Relaxed surfaces of YPb3 (Pm-3m)

Miller indices refer to the conventional cell with roughly a = 4.9 Å. A slab's termination, or an adsorbate's site, needn't be the most stable one. Unless it was free, the lattice is the bulk crystal's, which may come from another functional.

A (111) slab (18 Pb and 6 Y atoms), relaxed in r2SCAN:
24
Lattice="6.8731 0 0 3.4365 5.9523 0 0 0 29.3296" pbc="T T F"
Pb 5.235 3.022 7.559
Pb 8.511 3.022 7.559
Pb 6.873 5.86 7.559
Y 0 0 7.988
Pb 1.781 1.028 10.425
Pb 5.092 1.028 10.425
Pb 3.437 3.896 10.425
Y 6.873 3.968 10.589
Y 3.437 1.984 13.204
Pb 6.873 1.973 13.287
Pb 5.145 4.966 13.287
Pb 8.601 4.966 13.287
Pb 3.437 0.011 16.043
Pb 1.728 2.971 16.043
Pb 5.145 2.971 16.043
Y 0 0 16.126
Y 6.873 3.968 18.74
Pb 1.656 0.956 18.905
Pb 5.217 0.956 18.905
Pb 3.437 4.041 18.905
Y 3.437 1.984 21.342
Pb 6.873 2.076 21.77
Pb 5.235 4.914 21.77
Pb 8.511 4.914 21.77

A (221) slab (42 Pb and 14 Y atoms), relaxed in r2SCAN:
56
Lattice="6.8731 0 0 0 20.6192 0 0 0 26.64" pbc="T T F"
Pb 1.83 1.574 7.717
Pb 5.043 1.574 7.717
Pb 3.437 9.18 8.416
Pb 0 19.443 8.429
Y 0 8.99 8.921
Y 3.437 19.372 8.968
Pb 1.832 6.352 9.155
Pb 5.041 6.352 9.155
Pb 1.62 16.628 9.304
Pb 5.253 16.628 9.304
Pb 0 3.436 9.841
Pb 3.437 13.757 9.95
Y 3.437 3.511 10.146
Y 0 13.886 10.41
Pb 1.796 10.996 10.701
Pb 5.077 10.996 10.701
Pb 1.659 0.633 10.905
Pb 5.214 0.633 10.905
Pb 0 7.936 11.742
Y 3.437 8.122 11.805
Pb 3.437 18.295 11.849
Y 0 18.414 11.923
Pb 1.7 5.125 12.386
Pb 5.173 5.125 12.386
Pb 1.772 15.448 12.541
Pb 5.102 15.448 12.541
Y 0 2.291 13.32
Pb 3.437 2.291 13.32
Pb 0 12.601 13.32
Y 3.437 12.601 13.32
Pb 1.772 9.753 14.099
Pb 5.102 9.753 14.099
Pb 1.7 20.077 14.254
Pb 5.173 20.077 14.254
Y 0 6.787 14.717
Pb 3.437 6.906 14.791
Y 3.437 17.079 14.835
Pb 0 17.265 14.898
Pb 1.659 3.949 15.735
Pb 5.214 3.949 15.735
Pb 1.796 14.206 15.939
Pb 5.077 14.206 15.939
Y 0 11.315 16.23
Y 3.437 1.071 16.494
Pb 3.437 11.444 16.69
Pb 0 1.146 16.799
Pb 1.62 8.573 17.336
Pb 5.253 8.573 17.336
Pb 1.832 18.85 17.485
Pb 5.041 18.85 17.485
Y 3.437 5.829 17.672
Y 0 16.212 17.719
Pb 0 5.758 18.211
Pb 3.437 16.021 18.224
Pb 1.83 3.008 18.923
Pb 5.043 3.008 18.923

A (110) slab (30 Pb and 10 Y atoms), relaxed in r2SCAN:
40
Lattice="6.8731 0 0 0 9.72 0 0 0 32.4827" pbc="T T F"
Pb 3.437 0 7.797
Y 0 0 8.289
Pb 1.842 2.467 9.302
Pb 5.031 2.467 9.302
Pb 1.842 7.253 9.302
Pb 5.031 7.253 9.302
Pb 0 4.86 10.962
Y 3.437 4.86 11.075
Pb 0 0 11.293
Y 3.437 0 11.35
Pb 1.702 2.486 12.768
Pb 5.171 2.486 12.768
Pb 1.702 7.234 12.768
Pb 5.171 7.234 12.768
Y 0 0 14.519
Y 0 4.86 14.516
Pb 3.437 4.86 14.528
Pb 3.437 0 14.604
Pb 1.718 2.43 16.241
Pb 5.155 2.43 16.241
Pb 1.718 7.29 16.241
Pb 5.155 7.29 16.241
Pb 0 4.86 17.879
Pb 0 0 17.955
Y 3.437 0 17.967
Y 3.437 4.86 17.964
Pb 1.735 2.374 19.715
Pb 5.138 2.374 19.715
Pb 1.735 7.346 19.715
Pb 5.138 7.346 19.715
Y 0 4.86 21.133
Pb 3.437 4.86 21.19
Y 0 0 21.408
Pb 3.437 0 21.521
Pb 1.594 2.393 23.18
Pb 5.279 2.393 23.18
Pb 1.594 7.327 23.18
Pb 5.279 7.327 23.18
Y 3.437 4.86 24.193
Pb 0 4.86 24.686

A (331) slab (30 Pb and 10 Y atoms), relaxed in r2SCAN:
40
Lattice="6.8731 0 0 3.4365 14.9795 0 0 0 25.3346" pbc="T T F"
Pb 1.838 1.904 7.721
Pb 5.035 1.901 7.719
Pb 3.436 9.478 7.667
Y 6.873 9.378 8.196
Pb 3.436 14.217 8.625
Pb 1.84 6.778 8.68
Pb 5.036 6.778 8.677
Y 6.871 14.188 9.275
Pb 6.872 3.934 9.636
Pb 5.068 11.492 9.83
Pb 8.679 11.494 9.826
Y 3.437 4.081 9.917
Pb 1.637 1.236 10.95
Pb 5.237 1.234 10.95
Pb 6.874 8.67 11.121
Y 3.441 8.789 11.166
Pb 1.695 5.892 12.023
Pb 5.178 5.892 12.019
Y 3.438 13.403 12.18
Pb 6.874 13.344 12.274
Pb 3.436 3.212 13.061
Y 6.872 3.153 13.155
Pb 5.132 10.665 13.316
Pb 8.615 10.665 13.312
Y 6.869 7.767 14.168
Pb 3.436 7.887 14.213
Pb 1.636 0.342 14.385
Pb 5.236 0.341 14.385
Y 6.873 12.475 15.418
Pb 1.631 5.063 15.509
Pb 5.242 5.065 15.505
Pb 3.437 12.622 15.699
Y 3.439 2.369 16.06
Pb 6.873 2.339 16.709
Pb 5.273 9.778 16.658
Pb 8.469 9.778 16.654
Y 3.436 7.178 17.138
Pb 5.274 14.656 17.616
Pb 8.472 14.652 17.614
Pb 6.874 7.079 17.668
